Relaxed crystal structures

BaAl2Si2 (I4/mmm), relaxed in r2SCAN:
{"group": "I4/mmm", "cell": {"a": 4.112, "c": 13.663}, "sites": [["Ba", "2a", 0, 0, 0], ["Al", "4d", 0, 0.5, 0.25], ["Si", "4e", 0, 0, 0.359]]}

Ba3MgZn2Si3 (P-62m), relaxed in r2SCAN:
{"group": "P-62m", "cell": {"a": 7.677, "c": 4.949}, "sites": [["Ba", "3f", 0.6591, 0, 0], ["Mg", "1b", 0, 0, 0.5], ["Zn", "2d", "1/3", "2/3", 0.5], ["Si", "3g", 0.3463, 0, 0.5]]}
